Relaxed structures from a DFT study of SiCl4 adsorbed on bare NiAl(110)

They can include metastable forms and reference structures, such as a clean host or a free molecule. Learned potentials proposed many of the starting structures, and made any amorphous part.

A slab (Al32Cl4Ni32Si), relaxed in r2SCAN+rVV10 with the first 32 atoms held:
69
Lattice="11.4299 0 0 -5.7149 8.0822 0 0 0 27" pbc="T T F"
Al 1.429 0 5
Al 4.286 0 5
Al 7.144 0 5
Al 10.001 0 5
Ni 0 2.021 5
Ni 2.857 2.021 5
Ni 5.715 2.021 5
Ni 8.572 2.021 5
Al -1.429 4.041 5
Al 1.429 4.041 5
Al 4.286 4.041 5
Al 7.144 4.041 5
Ni -2.857 6.062 5
Ni 0 6.062 5
Ni 2.857 6.062 5
Ni 5.715 6.062 5
Ni 0 0 7.021
Ni 2.857 0 7.021
Ni 5.715 0 7.021
Ni 8.572 0 7.021
Al -1.429 2.021 7.021
Al 1.429 2.021 7.021
Al 4.286 2.021 7.021
Al 7.144 2.021 7.021
Ni -2.857 4.041 7.021
Ni 0 4.041 7.021
Ni 2.857 4.041 7.021
Ni 5.715 4.041 7.021
Al -4.286 6.062 7.021
Al -1.429 6.062 7.021
Al 1.429 6.062 7.021
Al 4.286 6.062 7.021
Al 1.429 0 9.043
Al 4.286 0 9.042
Al 7.143 0 9.042
Al 10.001 0 9.042
Ni 0 2.02 9.012
Ni 2.858 2.02 9.014
Ni 5.715 2.021 9.014
Ni 8.572 2.02 9.013
Al -1.428 4.041 9.043
Al 1.428 4.041 9.041
Al 4.287 4.041 9.042
Al 7.143 4.041 9.043
Ni -2.858 6.062 9.014
Ni -0.001 6.062 9.012
Ni 2.857 6.062 9.013
Ni 5.716 6.062 9.015
Ni 0 -0.001 10.948
Ni 2.858 0.001 10.947
Ni 5.715 -0.001 10.948
Ni -2.858 4.04 10.947
Ni 0.004 4.041 10.949
Ni 2.855 4.04 10.944
Ni 5.714 4.041 10.948
Ni 2.858 8.08 10.946
Al 1.428 2.018 11.138
Al 4.288 2.02 11.14
Al 7.144 2.019 11.144
Al 10 2.018 11.138
Al -4.285 6.061 11.144
Al -1.43 6.063 11.139
Al 1.428 6.063 11.138
Al 4.287 6.061 11.14
Cl -0.639 4.026 14.693
Cl 2.269 2.459 14.776
Cl 2.167 5.77 14.758
Si 1.249 4.088 15.414
Cl 1.204 4.099 17.434

A slab (Al32Cl4Ni32Si), relaxed in r2SCAN+rVV10 with the first 32 atoms held:
69
Lattice="11.4299 0 0 -5.7149 8.0822 0 0 0 27" pbc="T T F"
Al 1.429 0 5
Al 4.286 0 5
Al 7.144 0 5
Al 10.001 0 5
Ni 0 2.021 5
Ni 2.857 2.021 5
Ni 5.715 2.021 5
Ni 8.572 2.021 5
Al -1.429 4.041 5
Al 1.429 4.041 5
Al 4.286 4.041 5
Al 7.144 4.041 5
Ni -2.857 6.062 5
Ni 0 6.062 5
Ni 2.857 6.062 5
Ni 5.715 6.062 5
Ni 0 0 7.021
Ni 2.857 0 7.021
Ni 5.715 0 7.021
Ni 8.572 0 7.021
Al -1.429 2.021 7.021
Al 1.429 2.021 7.021
Al 4.286 2.021 7.021
Al 7.144 2.021 7.021
Ni -2.857 4.041 7.021
Ni 0 4.041 7.021
Ni 2.857 4.041 7.021
Ni 5.715 4.041 7.021
Al -4.286 6.062 7.021
Al -1.429 6.062 7.021
Al 1.429 6.062 7.021
Al 4.286 6.062 7.021
Al 1.428 0 9.044
Al 4.286 0 9.043
Al 7.144 0 9.044
Al 10.001 0 9.042
Ni -0.001 2.021 9.013
Ni 2.858 2.02 9.012
Ni 5.715 2.02 9.012
Ni 8.573 2.021 9.014
Al -1.429 4.042 9.043
Al 1.428 4.041 9.041
Al 4.286 4.04 9.041
Al 7.145 4.041 9.041
Ni -2.858 6.062 9.015
Ni 0 6.062 9.014
Ni 2.857 6.061 9.012
Ni 5.715 6.061 9.012
Ni 2.857 0.002 10.948
Ni 5.715 0.001 10.948
Ni -2.859 4.043 10.948
Ni 0.001 4.043 10.948
Ni 2.857 4.043 10.946
Ni 5.716 4.043 10.944
Ni 8.576 0.002 10.951
Ni 11.426 0.002 10.95
Al -1.429 2.026 11.139
Al 1.431 2.024 11.135
Al 4.287 2.022 11.143
Al 7.141 2.024 11.136
Al -4.286 6.063 11.142
Al -1.429 6.063 11.143
Al 1.429 6.063 11.141
Al 4.287 6.062 11.136
Cl 8.299 0.342 14.742
Cl 4.371 5.648 14.676
Cl 0.174 0.498 14.774
Si 4.276 7.538 15.407
Cl 4.261 7.473 17.427

A slab (Al32Cl4Ni32Si), relaxed in r2SCAN+rVV10 with the first 32 atoms held:
69
Lattice="11.4299 0 0 -5.7149 8.0822 0 0 0 27" pbc="T T F"
Al 1.429 0 5
Al 4.286 0 5
Al 7.144 0 5
Al 10.001 0 5
Ni 0 2.021 5
Ni 2.857 2.021 5
Ni 5.715 2.021 5
Ni 8.572 2.021 5
Al -1.429 4.041 5
Al 1.429 4.041 5
Al 4.286 4.041 5
Al 7.144 4.041 5
Ni -2.857 6.062 5
Ni 0 6.062 5
Ni 2.857 6.062 5
Ni 5.715 6.062 5
Ni 0 0 7.021
Ni 2.857 0 7.021
Ni 5.715 0 7.021
Ni 8.572 0 7.021
Al -1.429 2.021 7.021
Al 1.429 2.021 7.021
Al 4.286 2.021 7.021
Al 7.144 2.021 7.021
Ni -2.857 4.041 7.021
Ni 0 4.041 7.021
Ni 2.857 4.041 7.021
Ni 5.715 4.041 7.021
Al -4.286 6.062 7.021
Al -1.429 6.062 7.021
Al 1.429 6.062 7.021
Al 4.286 6.062 7.021
Al 1.429 0 9.041
Al 4.286 0 9.043
Al 7.144 0 9.042
Al 10.001 0.001 9.042
Ni 0 2.021 9.013
Ni 2.857 2.02 9.013
Ni 5.715 2.021 9.013
Ni 8.573 2.021 9.014
Al -1.429 4.042 9.043
Al 1.429 4.041 9.044
Al 4.285 4.041 9.041
Al 7.144 4.041 9.042
Ni -2.857 6.062 9.015
Ni 0 6.062 9.014
Ni 2.857 6.063 9.013
Ni 5.715 6.063 9.013
Ni 2.857 -0.001 10.948
Ni 5.716 0.001 10.947
Ni -2.858 4.041 10.948
Ni 0 4.041 10.947
Ni 5.712 4.04 10.944
Ni -5.714 8.081 10.945
Ni 2.858 8.081 10.947
Ni 2.861 4.041 10.951
Al -1.428 2.02 11.144
Al 1.427 2.018 11.137
Al 4.286 2.018 11.138
Al 7.146 2.02 11.138
Al -4.285 6.06 11.14
Al -1.427 6.061 11.143
Al 1.428 6.063 11.14
Al 4.286 6.063 11.137
Cl 2.397 3.992 14.69
Cl 4.989 6.04 14.736
Cl 5.464 2.765 14.816
Si 4.262 4.277 15.42
Cl 4.202 4.32 17.44

A slab (Al32Cl4Ni32Si), relaxed in r2SCAN+rVV10 with the first 32 atoms held:
69
Lattice="11.4299 0 0 -5.7149 8.0822 0 0 0 27" pbc="T T F"
Al 1.429 0 5
Al 4.286 0 5
Al 7.144 0 5
Al 10.001 0 5
Ni 0 2.021 5
Ni 2.857 2.021 5
Ni 5.715 2.021 5
Ni 8.572 2.021 5
Al -1.429 4.041 5
Al 1.429 4.041 5
Al 4.286 4.041 5
Al 7.144 4.041 5
Ni -2.857 6.062 5
Ni 0 6.062 5
Ni 2.857 6.062 5
Ni 5.715 6.062 5
Ni 0 0 7.021
Ni 2.857 0 7.021
Ni 5.715 0 7.021
Ni 8.572 0 7.021
Al -1.429 2.021 7.021
Al 1.429 2.021 7.021
Al 4.286 2.021 7.021
Al 7.144 2.021 7.021
Ni -2.857 4.041 7.021
Ni 0 4.041 7.021
Ni 2.857 4.041 7.021
Ni 5.715 4.041 7.021
Al -4.286 6.062 7.021
Al -1.429 6.062 7.021
Al 1.429 6.062 7.021
Al 4.286 6.062 7.021
Al 1.428 0 9.041
Al 4.286 0 9.043
Al 7.143 0 9.042
Al 10.001 0 9.043
Ni -0.001 2.021 9.012
Ni 2.857 2.02 9.014
Ni 5.715 2.021 9.015
Ni 8.572 2.02 9.013
Al -1.429 4.041 9.042
Al 1.428 4.041 9.043
Al 4.286 4.041 9.042
Al 7.144 4.04 9.042
Ni -2.857 6.061 9.013
Ni 0 6.061 9.015
Ni 2.856 6.061 9.013
Ni 5.715 6.061 9.012
Ni 2.855 0.001 10.947
Ni 5.714 0 10.949
Ni 8.571 -0.001 10.946
Ni -2.857 4.042 10.946
Ni -0.001 4.041 10.949
Ni 2.857 4.039 10.948
Ni 5.715 4.042 10.948
Ni -5.713 8.081 10.947
Al -1.43 2.022 11.139
Al 1.426 2.021 11.141
Al 4.287 2.021 11.141
Al 7.145 2.021 11.144
Al -4.287 6.061 11.14
Al -1.429 6.062 11.143
Al 1.429 6.061 11.144
Al 4.285 6.059 11.136
Cl 4.774 7.935 14.713
Cl 2.048 1.26 14.839
Cl -3.947 6.043 14.761
Si -4.778 7.761 15.442
Cl -4.837 7.716 17.462

A slab (Al32Cl4Ni32Si), relaxed in r2SCAN+rVV10 with the first 32 atoms held:
69
Lattice="11.4299 0 0 -5.7149 8.0822 0 0 0 27" pbc="T T F"
Al 1.429 0 5
Al 4.286 0 5
Al 7.144 0 5
Al 10.001 0 5
Ni 0 2.021 5
Ni 2.857 2.021 5
Ni 5.715 2.021 5
Ni 8.572 2.021 5
Al -1.429 4.041 5
Al 1.429 4.041 5
Al 4.286 4.041 5
Al 7.144 4.041 5
Ni -2.857 6.062 5
Ni 0 6.062 5
Ni 2.857 6.062 5
Ni 5.715 6.062 5
Ni 0 0 7.021
Ni 2.857 0 7.021
Ni 5.715 0 7.021
Ni 8.572 0 7.021
Al -1.429 2.021 7.021
Al 1.429 2.021 7.021
Al 4.286 2.021 7.021
Al 7.144 2.021 7.021
Ni -2.857 4.041 7.021
Ni 0 4.041 7.021
Ni 2.857 4.041 7.021
Ni 5.715 4.041 7.021
Al -4.286 6.062 7.021
Al -1.429 6.062 7.021
Al 1.429 6.062 7.021
Al 4.286 6.062 7.021
Al 7.149 0.001 9.041
Ni -0.005 2.008 9.024
Ni 8.588 2.018 9.013
Al -1.42 4.041 9.014
Al 1.427 4.041 9.012
Al 4.278 4.03 9.016
Al 7.143 4.011 9.02
Ni 0.007 6.083 9.044
Ni 2.86 6.056 8.999
Al -4.302 8.071 9.026
Al 4.294 8.072 9.048
Ni 2.865 1.988 9.063
Ni 5.694 1.99 9.069
Ni 5.724 6.05 9.051
Ni -2.878 6.06 9.061
Al -1.43 8.069 9.059
Ni 2.825 0.018 10.945
Ni -2.831 4.023 10.923
Ni -0.006 4.043 10.924
Ni 2.859 4.032 10.923
Ni 5.69 4.008 10.915
Ni 2.877 8.069 10.939
Ni 11.405 0.013 10.981
Al 7.172 2.033 11.104
Al 1.407 2.098 11.069
Al 7.131 5.922 11.141
Al -1.405 6.026 11.115
Al 1.451 6.029 11.112
Al 4.254 6.026 11.118
Ni 0.023 8.067 11.055
Al 4.278 2.03 11.249
Al 9.997 2.024 11.152
Cl -4.245 7.496 12.835
Si 5.573 0.058 13.221
Cl 4.321 1.729 13.828
Cl -1.076 6.552 14.214
Cl 7.249 0.399 14.392

A slab (Al32Cl4Ni32Si), relaxed in r2SCAN+rVV10 with the first 32 atoms held:
69
Lattice="11.4299 0 0 -5.7149 8.0822 0 0 0 27" pbc="T T F"
Al 1.429 0 5
Al 4.286 0 5
Al 7.144 0 5
Al 10.001 0 5
Ni 0 2.021 5
Ni 2.857 2.021 5
Ni 5.715 2.021 5
Ni 8.572 2.021 5
Al -1.429 4.041 5
Al 1.429 4.041 5
Al 4.286 4.041 5
Al 7.144 4.041 5
Ni -2.857 6.062 5
Ni 0 6.062 5
Ni 2.857 6.062 5
Ni 5.715 6.062 5
Ni 0 0 7.021
Ni 2.857 0 7.021
Ni 5.715 0 7.021
Ni 8.572 0 7.021
Al -1.429 2.021 7.021
Al 1.429 2.021 7.021
Al 4.286 2.021 7.021
Al 7.144 2.021 7.021
Ni -2.857 4.041 7.021
Ni 0 4.041 7.021
Ni 2.857 4.041 7.021
Ni 5.715 4.041 7.021
Al -4.286 6.062 7.021
Al -1.429 6.062 7.021
Al 1.429 6.062 7.021
Al 4.286 6.062 7.021
Al 1.447 0.007 9.01
Al 4.275 0.008 9.011
Al 7.141 0.009 9.03
Al 9.999 0.025 9.041
Ni 0.017 2.023 9.008
Ni 2.855 2.05 9.02
Al -1.426 4.035 9.021
Al 1.433 4.056 9.05
Al 4.282 4.065 9.029
Ni -2.844 6.062 8.996
Ni -0.012 6.071 9.006
Ni 5.72 2.043 9.057
Ni 8.553 2.004 9.073
Al 7.141 4.051 9.056
Ni 2.86 6.093 9.102
Ni 5.713 6.069 9.057
Ni 0.074 0.024 10.914
Ni 2.852 0.005 10.94
Ni 5.678 0.002 10.902
Ni -2.818 4.049 10.933
Ni -0.023 4.052 10.944
Ni 2.843 4.041 10.971
Ni 5.705 4.027 10.974
Ni 8.538 0.019 11.056
Al -1.402 2.033 11.11
Al 1.429 2.043 11.149
Al 4.262 1.96 11.062
Al -4.234 6.073 11.098
Al -1.437 6.073 11.148
Al 1.372 6.063 11.114
Al 4.308 6.188 11.111
Al 7.14 2.061 11.218
Cl 4.355 4.691 12.864
Si 8.288 0.088 13.217
Cl 7.111 1.812 13.815
Cl 1.506 6.627 14.154
Cl 9.934 0.309 14.455

A slab (Al32Cl4Ni32Si), relaxed in rev-vdW-DF2 with the first 32 atoms held:
69
Lattice="11.5225 0 0 -5.7612 8.1476 0 0 0 27.2187" pbc="T T F"
Al 1.441 0 5.04
Al 4.321 0 5.04
Al 7.202 0 5.04
Al 10.082 0 5.04
Ni 0 2.037 5.04
Ni 2.88 2.037 5.04
Ni 5.761 2.037 5.04
Ni 8.641 2.037 5.04
Al -1.441 4.074 5.04
Al 1.441 4.074 5.04
Al 4.321 4.074 5.04
Al 7.202 4.074 5.04
Ni -2.88 6.111 5.04
Ni 0 6.111 5.04
Ni 2.88 6.111 5.04
Ni 5.761 6.111 5.04
Ni 0 0 7.078
Ni 2.88 0 7.078
Ni 5.761 0 7.078
Ni 8.641 0 7.078
Al -1.441 2.037 7.078
Al 1.441 2.037 7.078
Al 4.321 2.037 7.078
Al 7.202 2.037 7.078
Ni -2.88 4.074 7.078
Ni 0 4.074 7.078
Ni 2.88 4.074 7.078
Ni 5.761 4.074 7.078
Al -4.321 6.111 7.078
Al -1.441 6.111 7.078
Al 1.441 6.111 7.078
Al 4.321 6.111 7.078
Al 1.44 0 9.118
Al 4.321 0 9.118
Al 7.201 0 9.119
Al 10.082 0 9.118
Ni -0.001 2.036 9.081
Ni 2.881 2.037 9.082
Ni 5.762 2.037 9.084
Ni 8.641 2.036 9.083
Al -1.441 4.074 9.118
Al 1.44 4.074 9.115
Al 4.322 4.074 9.117
Al 7.201 4.074 9.118
Ni -2.881 6.111 9.083
Ni -0.001 6.111 9.081
Ni 2.881 6.111 9.082
Ni 5.762 6.111 9.084
Ni 0 0 11.041
Ni 2.881 0.001 11.04
Ni 5.761 0 11.042
Ni 0.002 4.074 11.037
Ni 2.879 4.074 11.035
Ni 5.761 4.074 11.042
Ni 8.641 4.074 11.039
Ni 2.881 8.146 11.041
Al 1.44 2.036 11.239
Al 4.321 2.037 11.242
Al 7.202 2.036 11.245
Al 10.082 2.035 11.239
Al -4.32 6.111 11.245
Al -1.441 6.112 11.24
Al 1.439 6.111 11.24
Al 4.322 6.11 11.241
Cl -0.844 4.03 14.822
Cl 1.984 2.28 14.863
Cl 2.081 5.613 14.904
Si 1.06 3.967 15.541
Cl 1.024 3.942 17.575

A slab (Al32Cl4Ni32Si), relaxed in vdW-DF2 with the first 32 atoms held:
69
Lattice="11.7522 0 0 -5.8761 8.3101 0 0 0 27.7614" pbc="T T F"
Al 1.469 0 5.141
Al 4.407 0 5.141
Al 7.346 0 5.141
Al 10.283 0 5.141
Ni 0 2.078 5.141
Ni 2.938 2.078 5.141
Ni 5.876 2.078 5.141
Ni 8.814 2.078 5.141
Al -1.469 4.155 5.141
Al 1.469 4.155 5.141
Al 4.407 4.155 5.141
Al 7.346 4.155 5.141
Ni -2.938 6.233 5.141
Ni 0 6.233 5.141
Ni 2.938 6.233 5.141
Ni 5.876 6.233 5.141
Ni 0 0 7.219
Ni 2.938 0 7.219
Ni 5.876 0 7.219
Ni 8.814 0 7.219
Al -1.469 2.078 7.219
Al 1.469 2.078 7.219
Al 4.407 2.078 7.219
Al 7.346 2.078 7.219
Ni -2.938 4.155 7.219
Ni 0 4.155 7.219
Ni 2.938 4.155 7.219
Ni 5.876 4.155 7.219
Al -4.407 6.233 7.219
Al -1.469 6.233 7.219
Al 1.469 6.233 7.219
Al 4.407 6.233 7.219
Al 1.469 0 9.312
Al 4.407 0 9.312
Al 7.345 0 9.312
Al 10.283 0 9.312
Ni -0.001 2.077 9.25
Ni 2.939 2.077 9.251
Ni 5.877 2.077 9.253
Ni 8.813 2.077 9.253
Al -1.47 4.155 9.312
Al 1.468 4.155 9.308
Al 4.409 4.155 9.311
Al 7.345 4.155 9.313
Ni -2.939 6.233 9.253
Ni -0.001 6.233 9.25
Ni 2.939 6.233 9.251
Ni 5.877 6.233 9.253
Ni 0 0 11.281
Ni 2.939 0.001 11.281
Ni 5.876 0.001 11.281
Ni 8.815 -0.001 11.281
Ni -2.938 4.155 11.281
Ni 0.002 4.155 11.277
Ni 2.937 4.155 11.274
Ni 5.876 4.155 11.281
Al -1.469 2.077 11.474
Al 1.469 2.076 11.468
Al 4.408 2.078 11.476
Al 7.346 2.077 11.479
Al -4.406 6.233 11.479
Al -1.469 6.234 11.475
Al 1.468 6.234 11.469
Al 4.407 6.232 11.475
Cl -0.67 4.135 15.231
Cl 2.236 2.449 15.308
Cl 2.241 5.815 15.314
Si 1.251 4.132 15.971
Cl 1.201 4.128 18.026

A slab (Al32Cl4Ni32Si), relaxed in rev-vdW-DF2 with the first 32 atoms held:
69
Lattice="11.5225 0 0 -5.7612 8.1476 0 0 0 27.2187" pbc="T T F"
Al 1.441 0 5.04
Al 4.321 0 5.04
Al 7.202 0 5.04
Al 10.082 0 5.04
Ni 0 2.037 5.04
Ni 2.88 2.037 5.04
Ni 5.761 2.037 5.04
Ni 8.641 2.037 5.04
Al -1.441 4.074 5.04
Al 1.441 4.074 5.04
Al 4.321 4.074 5.04
Al 7.202 4.074 5.04
Ni -2.88 6.111 5.04
Ni 0 6.111 5.04
Ni 2.88 6.111 5.04
Ni 5.761 6.111 5.04
Ni 0 0 7.078
Ni 2.88 0 7.078
Ni 5.761 0 7.078
Ni 8.641 0 7.078
Al -1.441 2.037 7.078
Al 1.441 2.037 7.078
Al 4.321 2.037 7.078
Al 7.202 2.037 7.078
Ni -2.88 4.074 7.078
Ni 0 4.074 7.078
Ni 2.88 4.074 7.078
Ni 5.761 4.074 7.078
Al -4.321 6.111 7.078
Al -1.441 6.111 7.078
Al 1.441 6.111 7.078
Al 4.321 6.111 7.078
Al 1.462 0.006 9.084
Al 4.307 0.01 9.083
Al 7.198 0.01 9.106
Al 10.081 0.023 9.111
Ni 0.017 2.038 9.076
Ni 8.626 2.017 9.146
Ni 2.876 2.066 9.086
Ni 5.764 2.06 9.124
Al -1.437 4.067 9.095
Al 1.436 4.089 9.114
Al 4.316 4.1 9.107
Al 7.204 4.082 9.124
Ni -2.864 6.111 9.063
Ni -0.013 6.122 9.076
Ni 5.761 6.117 9.134
Ni 2.879 6.142 9.184
Ni 0.076 0.025 11
Ni 2.877 0.008 11.032
Ni 5.717 0.004 10.988
Ni -2.84 4.082 11.025
Ni -0.022 4.086 11.036
Ni 2.836 4.073 11.038
Ni 8.614 0.024 11.142
Ni 5.772 4.06 11.052
Al 4.295 1.991 11.162
Al -1.411 2.05 11.211
Al -4.264 6.124 11.199
Al -1.449 6.122 11.25
Al 1.38 6.114 11.231
Al 4.343 6.234 11.207
Al 1.439 2.058 11.258
Al 7.195 2.078 11.311
Cl 4.448 4.775 12.993
Si 8.354 0.077 13.317
Cl 7.158 1.806 13.928
Cl 1.481 6.644 14.197
Cl 9.984 0.267 14.601

A slab (Al32Cl4Ni32Si), relaxed in vdW-DF2 with the first 32 atoms held:
69
Lattice="11.7522 0 0 -5.8761 8.3101 0 0 0 27.7614" pbc="T T F"
Al 1.469 0 5.141
Al 4.407 0 5.141
Al 7.346 0 5.141
Al 10.283 0 5.141
Ni 0 2.078 5.141
Ni 2.938 2.078 5.141
Ni 5.876 2.078 5.141
Ni 8.814 2.078 5.141
Al -1.469 4.155 5.141
Al 1.469 4.155 5.141
Al 4.407 4.155 5.141
Al 7.346 4.155 5.141
Ni -2.938 6.233 5.141
Ni 0 6.233 5.141
Ni 2.938 6.233 5.141
Ni 5.876 6.233 5.141
Ni 0 0 7.219
Ni 2.938 0 7.219
Ni 5.876 0 7.219
Ni 8.814 0 7.219
Al -1.469 2.078 7.219
Al 1.469 2.078 7.219
Al 4.407 2.078 7.219
Al 7.346 2.078 7.219
Ni -2.938 4.155 7.219
Ni 0 4.155 7.219
Ni 2.938 4.155 7.219
Ni 5.876 4.155 7.219
Al -4.407 6.233 7.219
Al -1.469 6.233 7.219
Al 1.469 6.233 7.219
Al 4.407 6.233 7.219
Ni 0.011 2.072 9.239
Ni 2.929 2.096 9.234
Ni -2.907 6.233 9.219
Ni -0.007 6.25 9.237
Al 1.495 0.001 9.27
Al 4.396 0.016 9.273
Al 7.355 0.01 9.329
Al 10.265 0.013 9.328
Ni 5.878 2.089 9.282
Ni 8.803 2.056 9.316
Al -1.46 4.152 9.279
Al 1.442 4.166 9.262
Al 4.406 4.175 9.321
Al 7.35 4.167 9.3
Ni 5.859 6.242 9.348
Ni 2.936 6.264 9.357
Ni 0.083 0.019 11.214
Ni 5.81 0.013 11.227
Ni 2.817 4.147 11.203
Ni -2.886 4.164 11.244
Ni 2.952 0.018 11.266
Ni 5.933 4.148 11.273
Ni -0.014 4.163 11.265
Al -1.427 2.094 11.419
Al 4.37 2.084 11.412
Al 1.407 6.236 11.444
Al -4.314 6.258 11.403
Ni 8.791 0.031 11.481
Al 1.47 2.083 11.505
Al 7.325 2.123 11.526
Al -1.466 6.242 11.499
Al 4.396 6.304 11.519
Cl 4.989 5.295 13.487
Si 8.62 0.203 13.742
Cl 7.338 1.946 14.255
Cl 1.762 6.963 14.813
Cl 10.34 0.622 14.9
